Relaxed structures from a DFT study of Be on Ir's site at the coherent twin boundary on (111) in Ir (Fm-3m)

They can include metastable forms and reference structures, such as a clean host or a free molecule. Learned potentials proposed many of the starting structures, and made any amorphous part.

A guest at one site (BeIr191), relaxed in r2SCAN:
192
Lattice="8.1569 -4.7094 0 0 9.4187 0 0 0 35.5277" pbc="T T T"
Ir 4.078 -2.355 0.004
Ir 6.797 -2.355 0.004
Ir 2.719 0.001 0.004
Ir 5.44 -0.001 0.007
Ir 1.36 2.354 0.004
Ir 4.078 2.354 0.004
Ir 6.797 2.355 0.004
Ir 0 4.709 0.004
Ir 2.719 4.712 0.007
Ir 5.438 4.709 0.004
Ir 8.155 4.708 0.007
Ir 1.36 7.064 0.004
Ir 5.438 -3.14 2.223
Ir 1.359 -0.784 2.223
Ir 4.079 -0.784 2.223
Ir 6.802 -0.787 2.235
Ir 0.001 1.569 2.223
Ir 2.719 1.57 2.231
Ir 5.437 1.569 2.223
Ir 1.361 3.924 2.223
Ir 4.077 3.924 2.223
Ir 6.793 3.922 2.235
Ir 0 6.279 2.223
Ir 2.719 6.284 2.235
Ir 8.154 -1.568 4.445
Ir 5.441 3.141 4.445
Ir 2.719 7.846 4.445
Ir 6.8 -3.92 4.452
Ir 5.433 -1.57 4.452
Ir 1.362 0.786 4.454
Ir 4.076 0.786 4.454
Ir 6.795 0.789 4.452
Ir 2.719 3.137 4.454
Ir 1.357 5.49 4.452
Ir 4.081 5.49 4.452
Ir 0.005 7.849 4.452
Ir 6.802 -2.351 6.661
Ir 0.011 0.006 6.662
Ir 2.719 0.02 6.688
Ir 5.427 0.006 6.662
Ir 8.156 -0.006 6.661
Ir 1.377 2.344 6.688
Ir 4.061 2.344 6.688
Ir 6.793 2.358 6.661
Ir 2.719 4.697 6.662
Ir 5.439 4.704 6.661
Ir 1.365 7.066 6.661
Ir 4.073 7.066 6.661
Ir 5.438 -3.14 8.878
Ir 1.365 -0.757 8.878
Ir 4.073 -0.757 8.878
Ir 6.795 -0.784 8.878
Ir 0.027 1.561 8.878
Be 2.719 1.57 8.878
Ir 5.411 1.561 8.878
Ir 1.381 3.905 8.878
Ir 4.057 3.905 8.878
Ir 6.799 3.926 8.878
Ir 0 6.279 8.878
Ir 2.719 6.277 8.878
Ir 6.802 -2.351 11.096
Ir 0.011 0.006 11.095
Ir 2.719 0.02 11.068
Ir 5.427 0.006 11.095
Ir 8.156 -0.006 11.096
Ir 1.377 2.344 11.068
Ir 4.061 2.344 11.068
Ir 6.793 2.358 11.096
Ir 2.719 4.697 11.095
Ir 5.439 4.704 11.096
Ir 1.365 7.066 11.096
Ir 4.073 7.066 11.096
Ir 6.8 -3.92 13.305
Ir 5.433 -1.57 13.305
Ir 8.154 -1.568 13.312
Ir 1.362 0.786 13.303
Ir 4.076 0.786 13.303
Ir 6.795 0.789 13.305
Ir 2.719 3.137 13.303
Ir 5.441 3.141 13.312
Ir 1.357 5.49 13.305
Ir 4.081 5.49 13.305
Ir 0.005 7.849 13.305
Ir 2.719 7.846 13.312
Ir 5.438 -3.14 15.534
Ir 1.359 -0.784 15.534
Ir 4.079 -0.784 15.534
Ir 6.802 -0.787 15.521
Ir 0.001 1.569 15.534
Ir 2.719 1.57 15.526
Ir 5.437 1.569 15.534
Ir 1.361 3.924 15.534
Ir 4.077 3.924 15.534
Ir 6.793 3.922 15.521
Ir 0 6.279 15.534
Ir 2.719 6.284 15.521
Ir 4.078 -2.355 17.753
Ir 6.797 -2.355 17.753
Ir 2.719 0.001 17.753
Ir 5.44 -0.001 17.75
Ir 1.36 2.354 17.753
Ir 4.078 2.354 17.753
Ir 6.797 2.355 17.753
Ir 0 4.709 17.753
Ir 2.719 4.712 17.75
Ir 5.438 4.709 17.753
Ir 8.155 4.708 17.75
Ir 1.36 7.064 17.753
Ir 6.797 -3.924 19.973
Ir 2.719 -1.569 19.974
Ir 5.438 -1.57 19.973
Ir 1.36 0.785 19.976
Ir 4.077 0.785 19.976
Ir 6.798 0.785 19.973
Ir 0 3.139 19.974
Ir 2.719 3.138 19.976
Ir 5.438 3.139 19.974
Ir 1.359 5.494 19.973
Ir 4.079 5.494 19.973
Ir 0 7.849 19.973
Ir 5.438 -3.14 22.2
Ir 1.359 -0.785 22.2
Ir 4.079 -0.785 22.2
Ir 6.797 -0.785 22.198
Ir 0 1.57 22.2
Ir 2.719 1.57 22.201
Ir 5.438 1.57 22.2
Ir 1.359 3.925 22.2
Ir 4.078 3.925 22.2
Ir 6.798 3.925 22.198
Ir 0 6.279 22.2
Ir 2.719 6.279 22.198
Ir 4.078 -2.355 24.41
Ir 6.797 -2.354 24.41
Ir 2.719 0 24.41
Ir 5.439 0 24.411
Ir 1.36 2.355 24.41
Ir 4.078 2.355 24.41
Ir 6.797 2.355 24.41
Ir 0 4.709 24.41
Ir 2.719 4.71 24.411
Ir 5.438 4.709 24.41
Ir 8.156 4.709 24.411
Ir 1.36 7.064 24.41
Ir 6.797 -3.924 26.642
Ir 2.719 -1.57 26.642
Ir 5.438 -1.57 26.642
Ir 1.36 0.785 26.642
Ir 4.078 0.785 26.642
Ir 6.798 0.785 26.642
Ir 0 3.139 26.642
Ir 2.719 3.139 26.642
Ir 5.438 3.139 26.642
Ir 1.359 5.494 26.642
Ir 4.079 5.494 26.642
Ir 0 7.849 26.642
Ir 4.078 -2.355 28.874
Ir 6.797 -2.354 28.874
Ir 2.719 0 28.874
Ir 5.439 0 28.874
Ir 1.36 2.355 28.874
Ir 4.078 2.355 28.874
Ir 6.797 2.355 28.874
Ir 0 4.709 28.874
Ir 2.719 4.71 28.874
Ir 5.438 4.709 28.874
Ir 8.156 4.709 28.874
Ir 1.36 7.064 28.874
Ir 5.438 -3.14 31.084
Ir 1.359 -0.785 31.084
Ir 4.079 -0.785 31.084
Ir 6.797 -0.785 31.087
Ir 0 1.57 31.084
Ir 2.719 1.57 31.084
Ir 5.438 1.57 31.084
Ir 1.359 3.925 31.084
Ir 4.078 3.925 31.084
Ir 6.798 3.925 31.087
Ir 0 6.279 31.084
Ir 2.719 6.279 31.087
Ir 6.797 -3.924 33.311
Ir 2.719 -1.569 33.31
Ir 5.438 -1.57 33.311
Ir 1.36 0.785 33.308
Ir 4.077 0.785 33.308
Ir 6.798 0.785 33.311
Ir 0 3.139 33.31
Ir 2.719 3.138 33.308
Ir 5.438 3.139 33.31
Ir 1.359 5.494 33.311
Ir 4.079 5.494 33.311
Ir 0 7.849 33.311

A guest at one site (BeIr191), relaxed in r2SCAN:
192
Lattice="8.1569 -4.7094 0 0 9.4187 0 0 0 35.5277" pbc="T T T"
Ir 4.083 -2.357 0.014
Ir 6.798 -2.353 0.001
Ir 0 0 0.007
Ir 2.72 -0.001 0.001
Ir 5.438 0 0.003
Ir 1.359 2.356 0.001
Ir 4.074 2.352 0.014
Ir 6.796 2.354 0.001
Ir 0 4.715 0.014
Ir 2.719 4.709 0.003
Ir 5.437 4.708 0.001
Ir 1.361 7.064 0.001
Ir 5.439 -3.14 2.223
Ir 1.356 -0.783 2.225
Ir 4.074 -0.781 2.226
Ir 6.796 -0.791 2.226
Ir 0 1.566 2.225
Ir 2.718 1.569 2.223
Ir 5.444 1.571 2.226
Ir 1.361 3.919 2.226
Ir 4.083 3.929 2.226
Ir 6.801 3.926 2.225
Ir 0 6.281 2.223
Ir 2.713 6.281 2.226
Ir 6.811 -3.932 4.462
Ir 2.711 -1.565 4.455
Ir 5.435 -1.572 4.45
Ir 1.346 0.777 4.462
Ir 4.078 0.789 4.45
Ir 6.801 0.784 4.45
Ir 0 3.131 4.455
Ir 2.722 3.137 4.45
Ir 5.445 3.144 4.455
Ir 1.356 5.493 4.45
Ir 4.079 5.498 4.45
Ir 0 7.865 4.462
Ir 4.079 -2.355 6.653
Ir 6.82 -2.393 6.651
Be 0 0 6.671
Ir 2.674 0 6.651
Ir 5.438 0 6.651
Ir 1.337 2.316 6.651
Ir 4.078 2.354 6.653
Ir 6.82 2.393 6.651
Ir 0 4.71 6.653
Ir 2.719 4.709 6.651
Ir 5.483 4.709 6.651
Ir 1.337 7.103 6.651
Ir 1.344 -0.776 8.849
Ir 0 1.552 8.849
Ir 6.813 3.933 8.849
Ir 5.443 -3.143 8.866
Ir 4.076 -0.788 8.873
Ir 6.802 -0.785 8.873
Ir 2.714 1.567 8.866
Ir 5.436 1.573 8.873
Ir 1.355 3.924 8.873
Ir 4.081 3.921 8.873
Ir 0 6.285 8.866
Ir 2.721 6.283 8.873
Ir 4.078 -2.355 11.103
Ir 6.797 -2.356 11.097
Ir 0 0 11.074
Ir 2.718 0.001 11.097
Ir 5.438 0 11.099
Ir 1.36 2.353 11.097
Ir 4.079 2.355 11.103
Ir 6.799 2.355 11.097
Ir 0 4.709 11.103
Ir 2.719 4.709 11.099
Ir 5.439 4.71 11.097
Ir 1.358 7.064 11.097
Ir 6.8 -3.926 13.308
Ir 2.717 -1.569 13.31
Ir 5.439 -1.571 13.306
Ir 1.357 0.784 13.308
Ir 4.077 0.785 13.306
Ir 6.798 0.787 13.306
Ir 0 3.138 13.31
Ir 2.718 3.138 13.306
Ir 5.44 3.141 13.31
Ir 1.359 5.496 13.306
Ir 4.08 5.494 13.306
Ir 0 7.852 13.308
Ir 5.438 -3.14 15.533
Ir 1.359 -0.785 15.534
Ir 4.079 -0.785 15.533
Ir 6.797 -0.784 15.533
Ir 0 1.57 15.534
Ir 2.719 1.57 15.533
Ir 5.437 1.569 15.533
Ir 1.36 3.925 15.533
Ir 4.077 3.924 15.533
Ir 6.797 3.925 15.534
Ir 0 6.279 15.533
Ir 2.72 6.278 15.533
Ir 4.079 -2.355 17.754
Ir 6.798 -2.355 17.756
Ir 0 0 17.756
Ir 2.719 0 17.756
Ir 5.438 0 17.754
Ir 1.359 2.355 17.756
Ir 4.078 2.354 17.754
Ir 6.797 2.355 17.756
Ir 0 4.71 17.754
Ir 2.719 4.709 17.754
Ir 5.438 4.709 17.756
Ir 1.359 7.064 17.756
Ir 6.797 -3.924 19.977
Ir 2.719 -1.57 19.977
Ir 5.438 -1.569 19.977
Ir 1.36 0.785 19.977
Ir 4.079 0.785 19.977
Ir 6.797 0.785 19.977
Ir 0 3.14 19.977
Ir 2.719 3.14 19.977
Ir 5.438 3.139 19.977
Ir 1.36 5.494 19.977
Ir 4.078 5.494 19.977
Ir 0 7.849 19.977
Ir 5.438 -3.14 22.202
Ir 1.359 -0.785 22.203
Ir 4.079 -0.785 22.202
Ir 6.797 -0.785 22.202
Ir 0 1.57 22.203
Ir 2.719 1.57 22.202
Ir 5.438 1.57 22.202
Ir 1.359 3.925 22.202
Ir 4.078 3.924 22.202
Ir 6.797 3.925 22.203
Ir 0 6.279 22.202
Ir 2.719 6.279 22.202
Ir 4.079 -2.355 24.413
Ir 6.797 -2.355 24.412
Ir 0 0 24.412
Ir 2.719 0 24.412
Ir 5.438 0 24.413
Ir 1.36 2.355 24.412
Ir 4.078 2.355 24.413
Ir 6.797 2.354 24.412
Ir 0 4.709 24.413
Ir 2.719 4.709 24.413
Ir 5.438 4.709 24.412
Ir 1.359 7.064 24.412
Ir 6.798 -3.925 26.644
Ir 2.719 -1.57 26.643
Ir 5.438 -1.57 26.644
Ir 1.359 0.785 26.644
Ir 4.078 0.785 26.644
Ir 6.797 0.785 26.644
Ir 0 3.14 26.643
Ir 2.719 3.14 26.644
Ir 5.438 3.14 26.643
Ir 1.36 5.495 26.644
Ir 4.079 5.494 26.644
Ir 0 7.849 26.644
Ir 4.078 -2.354 28.877
Ir 6.797 -2.354 28.874
Ir 0 0 28.876
Ir 2.72 0 28.874
Ir 5.438 0 28.875
Ir 1.36 2.355 28.874
Ir 4.079 2.355 28.877
Ir 6.797 2.354 28.874
Ir 0 4.709 28.877
Ir 2.719 4.709 28.875
Ir 5.437 4.709 28.874
Ir 1.36 7.064 28.874
Ir 5.438 -3.14 31.086
Ir 1.359 -0.784 31.083
Ir 4.079 -0.785 31.087
Ir 6.797 -0.785 31.087
Ir 0 1.569 31.083
Ir 2.719 1.57 31.086
Ir 5.438 1.57 31.087
Ir 1.36 3.925 31.087
Ir 4.078 3.925 31.087
Ir 6.798 3.925 31.083
Ir 0 6.28 31.086
Ir 2.719 6.279 31.087
Ir 6.798 -3.925 33.31
Ir 2.72 -1.57 33.312
Ir 5.438 -1.57 33.31
Ir 1.359 0.785 33.31
Ir 4.078 0.785 33.31
Ir 6.798 0.785 33.31
Ir 0 3.141 33.312
Ir 2.719 3.139 33.31
Ir 5.437 3.139 33.312
Ir 1.359 5.494 33.31
Ir 4.079 5.495 33.31
Ir 0 7.849 33.31

A guest at one site (BeIr191), relaxed in r2SCAN:
192
Lattice="8.1569 -4.7094 0 0 9.4187 0 0 0 35.5277" pbc="T T T"
Ir 6.798 -2.355 0.002
Ir 0.003 0.002 0.003
Ir 2.716 0.002 0.003
Ir 5.434 0.004 0.006
Ir 8.155 -0.005 0.006
Ir 1.359 2.351 0.003
Ir 4.077 2.354 0.002
Ir 6.803 2.356 0.006
Ir 2.721 4.704 0.006
Ir 5.442 4.713 0.006
Ir 1.359 7.065 0.002
Ir 4.073 7.065 0.006
Ir 5.44 -3.135 2.225
Ir 1.359 -0.767 2.24
Ir 4.071 -0.781 2.229
Ir 6.794 -0.789 2.225
Ir 0.016 1.561 2.24
Ir 2.703 1.561 2.24
Ir 5.436 1.575 2.225
Ir 1.359 3.916 2.229
Ir 4.082 3.921 2.225
Ir 6.805 3.929 2.229
Ir 0.005 6.278 2.225
Ir 2.714 6.278 2.225
Ir 6.837 -3.924 4.44
Ir 5.437 -1.569 4.44
Ir 2.699 -1.536 4.44
Be 1.359 0.785 4.442
Ir 4.039 0.785 4.44
Ir 6.797 0.785 4.441
Ir 0.019 3.105 4.44
Ir 2.7 3.105 4.44
Ir 5.439 3.14 4.44
Ir 1.359 5.493 4.44
Ir 4.078 5.494 4.441
Ir 0.02 7.883 4.44
Ir 4.081 -2.35 6.641
Ir 6.805 -2.359 6.635
Ir 0.021 0.012 6.623
Ir 2.698 0.012 6.623
Ir 5.435 -0.005 6.641
Ir 1.359 2.33 6.623
Ir 4.071 2.35 6.635
Ir 6.795 2.359 6.641
Ir 0.005 4.71 6.641
Ir 2.714 4.71 6.641
Ir 5.44 4.705 6.641
Ir 1.359 7.073 6.635
Ir 1.359 -0.785 8.873
Ir 4.072 -0.781 8.875
Ir 6.801 -0.786 8.869
Ir 0 1.57 8.873
Ir 2.719 1.57 8.873
Ir 5.435 1.567 8.869
Ir 8.156 1.573 8.869
Ir 1.359 3.917 8.875
Ir 4.075 3.924 8.869
Ir 6.804 3.928 8.875
Ir 2.72 6.283 8.869
Ir 5.44 6.276 8.869
Ir 4.08 -2.353 11.099
Ir 6.797 -2.355 11.101
Ir 0 0 11.102
Ir 2.719 0 11.102
Ir 5.437 -0.002 11.099
Ir 1.359 2.355 11.102
Ir 4.079 2.355 11.101
Ir 6.796 2.356 11.099
Ir 0.002 4.71 11.099
Ir 2.717 4.71 11.099
Ir 5.439 4.707 11.099
Ir 1.359 7.064 11.101
Ir 6.797 -3.924 13.311
Ir 2.719 -1.57 13.311
Ir 5.437 -1.57 13.31
Ir 1.359 0.785 13.312
Ir 4.078 0.785 13.311
Ir 6.797 0.785 13.307
Ir 0 3.139 13.311
Ir 2.719 3.139 13.311
Ir 5.438 3.14 13.31
Ir 1.359 5.494 13.31
Ir 4.078 5.494 13.307
Ir 0 7.849 13.311
Ir 5.438 -3.139 15.536
Ir 1.359 -0.785 15.536
Ir 4.079 -0.785 15.536
Ir 6.797 -0.785 15.536
Ir 0 1.57 15.536
Ir 2.719 1.57 15.536
Ir 5.438 1.57 15.536
Ir 1.359 3.926 15.536
Ir 4.078 3.924 15.536
Ir 6.796 3.924 15.536
Ir 0 6.279 15.536
Ir 2.719 6.279 15.536
Ir 4.078 -2.355 17.757
Ir 6.797 -2.355 17.757
Ir 0 0 17.757
Ir 2.719 0 17.757
Ir 5.438 0 17.757
Ir 1.359 2.355 17.757
Ir 4.078 2.355 17.757
Ir 6.797 2.354 17.757
Ir 0 4.709 17.757
Ir 2.719 4.709 17.757
Ir 5.438 4.709 17.757
Ir 1.359 7.064 17.757
Ir 6.797 -3.924 19.979
Ir 2.719 -1.57 19.979
Ir 5.438 -1.57 19.979
Ir 1.359 0.785 19.98
Ir 4.078 0.785 19.979
Ir 6.797 0.785 19.979
Ir 0 3.14 19.979
Ir 2.719 3.14 19.979
Ir 5.438 3.14 19.979
Ir 1.359 5.494 19.979
Ir 4.078 5.494 19.979
Ir 0 7.849 19.979
Ir 5.438 -3.14 22.204
Ir 1.359 -0.785 22.204
Ir 4.079 -0.785 22.204
Ir 6.797 -0.785 22.204
Ir 0 1.57 22.204
Ir 2.719 1.57 22.204
Ir 5.438 1.57 22.204
Ir 1.359 3.925 22.204
Ir 4.078 3.924 22.204
Ir 6.797 3.924 22.204
Ir 0 6.279 22.204
Ir 2.719 6.279 22.204
Ir 4.078 -2.355 24.414
Ir 6.797 -2.354 24.414
Ir 0 0 24.413
Ir 2.719 0 24.413
Ir 5.438 0 24.414
Ir 1.359 2.355 24.413
Ir 4.079 2.355 24.414
Ir 6.797 2.355 24.414
Ir 0 4.709 24.414
Ir 2.719 4.709 24.414
Ir 5.438 4.709 24.414
Ir 1.359 7.064 24.414
Ir 6.797 -3.924 26.644
Ir 2.719 -1.57 26.644
Ir 5.437 -1.57 26.648
Ir 1.359 0.785 26.645
Ir 4.079 0.785 26.644
Ir 6.797 0.785 26.645
Ir 0 3.14 26.644
Ir 2.719 3.14 26.644
Ir 5.438 3.14 26.648
Ir 1.359 5.494 26.648
Ir 4.078 5.494 26.645
Ir 0 7.849 26.644
Ir 4.079 -2.355 28.878
Ir 6.798 -2.355 28.877
Ir 0 0 28.874
Ir 2.718 0 28.874
Ir 5.438 0 28.878
Ir 1.359 2.354 28.874
Ir 4.078 2.355 28.877
Ir 6.797 2.355 28.878
Ir 0 4.71 28.878
Ir 2.719 4.71 28.878
Ir 5.438 4.709 28.878
Ir 1.359 7.064 28.877
Ir 5.438 -3.139 31.087
Ir 1.359 -0.784 31.086
Ir 4.079 -0.785 31.088
Ir 6.797 -0.785 31.087
Ir 0.001 1.569 31.086
Ir 2.718 1.569 31.086
Ir 5.438 1.57 31.087
Ir 1.359 3.925 31.088
Ir 4.079 3.924 31.087
Ir 6.797 3.924 31.088
Ir 0 6.279 31.087
Ir 2.719 6.279 31.087
Ir 2.72 -1.57 33.308
Ir 5.443 -1.572 33.32
Ir 1.359 0.785 33.314
Ir 4.079 0.784 33.308
Ir 6.797 0.785 33.31
Ir 0 3.14 33.308
Ir 2.719 3.14 33.308
Ir 5.433 3.137 33.32
Ir 8.156 3.139 33.308
Ir 1.359 5.5 33.32
Ir 4.078 5.494 33.31
Ir 6.797 5.494 33.308

A guest at one site (BeIr191), relaxed in r2SCAN:
192
Lattice="8.1569 -4.7094 0 0 9.4187 0 0 0 35.5277" pbc="T T T"
Ir 6.799 -2.35 0.005
Ir 0.008 0.005 0.01
Ir 2.719 0.018 0.02
Ir 5.43 0.005 0.01
Ir 8.154 -0.004 0.005
Ir 1.375 2.346 0.02
Ir 4.063 2.346 0.02
Ir 6.796 2.359 0.005
Ir 2.719 4.7 0.01
Ir 5.441 4.706 0.005
Ir 1.364 7.063 0.005
Ir 4.074 7.063 0.005
Ir 5.438 -3.14 2.217
Ir 1.379 -0.75 2.216
Ir 4.059 -0.75 2.216
Ir 6.797 -0.785 2.217
Ir 0.04 1.569 2.216
Be 2.719 1.57 2.215
Ir 5.398 1.569 2.216
Ir 1.38 3.89 2.216
Ir 4.058 3.89 2.216
Ir 6.797 3.924 2.217
Ir 0 6.279 2.217
Ir 2.719 6.279 2.217
Ir 2.719 -1.561 4.427
Ir 5.441 -1.566 4.432
Ir 1.373 0.793 4.417
Ir 4.065 0.793 4.417
Ir 6.796 0.78 4.432
Ir 0.008 3.135 4.427
Ir 2.719 3.124 4.417
Ir 5.43 3.135 4.427
Ir 8.154 3.144 4.432
Ir 1.365 5.495 4.432
Ir 4.073 5.495 4.432
Ir 6.799 5.489 4.432
Ir 6.801 -2.359 6.64
Ir 4.08 -2.349 6.64
Ir 0 0 6.644
Ir 2.719 0.004 6.641
Ir 5.438 0 6.644
Ir 1.363 2.352 6.641
Ir 4.075 2.352 6.641
Ir 6.793 2.35 6.64
Ir 0.006 4.708 6.64
Ir 2.719 4.71 6.644
Ir 5.432 4.708 6.64
Ir 1.358 7.07 6.64
Ir 5.438 -3.14 8.873
Ir 1.36 -0.785 8.875
Ir 4.078 -0.785 8.875
Ir 6.792 -0.782 8.862
Ir 0 1.571 8.875
Ir 2.719 1.57 8.868
Ir 5.437 1.571 8.875
Ir 1.359 3.924 8.875
Ir 4.079 3.924 8.875
Ir 6.803 3.928 8.862
Ir 0 6.279 8.873
Ir 2.719 6.272 8.862
Ir 6.797 -2.353 11.101
Ir 0 0 11.103
Ir 2.719 0 11.102
Ir 5.438 0 11.103
Ir 8.155 0 11.101
Ir 1.359 2.355 11.102
Ir 4.079 2.355 11.102
Ir 6.798 2.357 11.101
Ir 2.719 4.709 11.103
Ir 5.44 4.709 11.101
Ir 1.361 7.062 11.101
Ir 4.077 7.062 11.101
Ir 6.797 -3.924 13.313
Ir 2.719 -1.57 13.312
Ir 5.438 -1.57 13.313
Ir 1.359 0.785 13.313
Ir 4.079 0.785 13.313
Ir 6.798 0.785 13.313
Ir 0 3.14 13.312
Ir 2.719 3.14 13.313
Ir 5.438 3.14 13.312
Ir 1.359 5.494 13.313
Ir 4.079 5.494 13.313
Ir 0 7.849 13.313
Ir 5.438 -3.14 15.538
Ir 1.36 -0.785 15.538
Ir 4.078 -0.785 15.538
Ir 6.797 -0.785 15.535
Ir 0 1.57 15.538
Ir 2.719 1.57 15.536
Ir 5.438 1.57 15.538
Ir 1.359 3.924 15.538
Ir 4.079 3.924 15.538
Ir 6.798 3.925 15.535
Ir 0 6.279 15.538
Ir 2.719 6.279 15.535
Ir 4.078 -2.355 17.759
Ir 6.798 -2.355 17.759
Ir 0 0 17.759
Ir 2.719 0 17.759
Ir 5.438 0 17.759
Ir 1.36 2.355 17.759
Ir 4.078 2.355 17.759
Ir 6.797 2.355 17.759
Ir 0 4.709 17.759
Ir 2.719 4.71 17.759
Ir 5.438 4.709 17.759
Ir 1.36 7.064 17.759
Ir 6.797 -3.925 19.981
Ir 2.719 -1.57 19.981
Ir 5.438 -1.57 19.981
Ir 1.359 0.785 19.98
Ir 4.079 0.785 19.98
Ir 6.797 0.785 19.981
Ir 0 3.14 19.981
Ir 2.719 3.14 19.98
Ir 5.438 3.14 19.981
Ir 1.36 5.494 19.981
Ir 4.078 5.494 19.981
Ir 0 7.849 19.981
Ir 5.438 -3.14 22.206
Ir 1.36 -0.785 22.206
Ir 4.078 -0.785 22.206
Ir 6.797 -0.785 22.206
Ir 0 1.57 22.206
Ir 2.719 1.57 22.204
Ir 5.438 1.57 22.206
Ir 1.359 3.924 22.206
Ir 4.079 3.924 22.206
Ir 6.798 3.925 22.206
Ir 0 6.279 22.206
Ir 2.719 6.279 22.206
Ir 4.079 -2.355 24.416
Ir 6.797 -2.355 24.416
Ir 0 0 24.416
Ir 2.719 0 24.415
Ir 5.438 0 24.416
Ir 1.359 2.355 24.415
Ir 4.079 2.355 24.415
Ir 6.798 2.355 24.416
Ir 0 4.71 24.416
Ir 2.719 4.71 24.416
Ir 5.438 4.71 24.416
Ir 1.359 7.064 24.416
Ir 6.797 -3.924 26.648
Ir 2.719 -1.569 26.647
Ir 5.438 -1.57 26.648
Ir 1.36 0.785 26.644
Ir 4.078 0.785 26.644
Ir 6.797 0.785 26.648
Ir 0.001 3.139 26.647
Ir 2.719 3.139 26.644
Ir 5.437 3.139 26.647
Ir 1.359 5.494 26.648
Ir 4.079 5.494 26.648
Ir 0 7.849 26.648
Ir 4.078 -2.355 28.878
Ir 6.798 -2.354 28.878
Ir 2.719 0.001 28.877
Ir 5.44 -0.001 28.879
Ir 1.36 2.354 28.877
Ir 4.078 2.354 28.877
Ir 6.797 2.355 28.878
Ir 0 4.709 28.878
Ir 2.719 4.712 28.879
Ir 5.438 4.709 28.878
Ir 8.155 4.708 28.879
Ir 1.36 7.064 28.878
Ir 5.438 -3.14 31.086
Ir 1.358 -0.785 31.084
Ir 4.079 -0.785 31.084
Ir 6.802 -0.788 31.097
Ir 0 1.569 31.084
Ir 2.719 1.57 31.09
Ir 5.438 1.569 31.084
Ir 1.36 3.925 31.084
Ir 4.078 3.925 31.084
Ir 6.793 3.922 31.097
Ir 0 6.279 31.086
Ir 2.719 6.285 31.097
Ir 6.801 -3.92 33.313
Ir 2.719 -1.569 33.309
Ir 5.432 -1.569 33.313
Ir 1.362 0.786 33.311
Ir 4.076 0.786 33.311
Ir 6.793 0.789 33.313
Ir 0.001 3.139 33.309
Ir 2.719 3.136 33.311
Ir 5.437 3.139 33.309
Ir 1.358 5.489 33.313
Ir 4.08 5.489 33.313
Ir 0.006 7.85 33.313
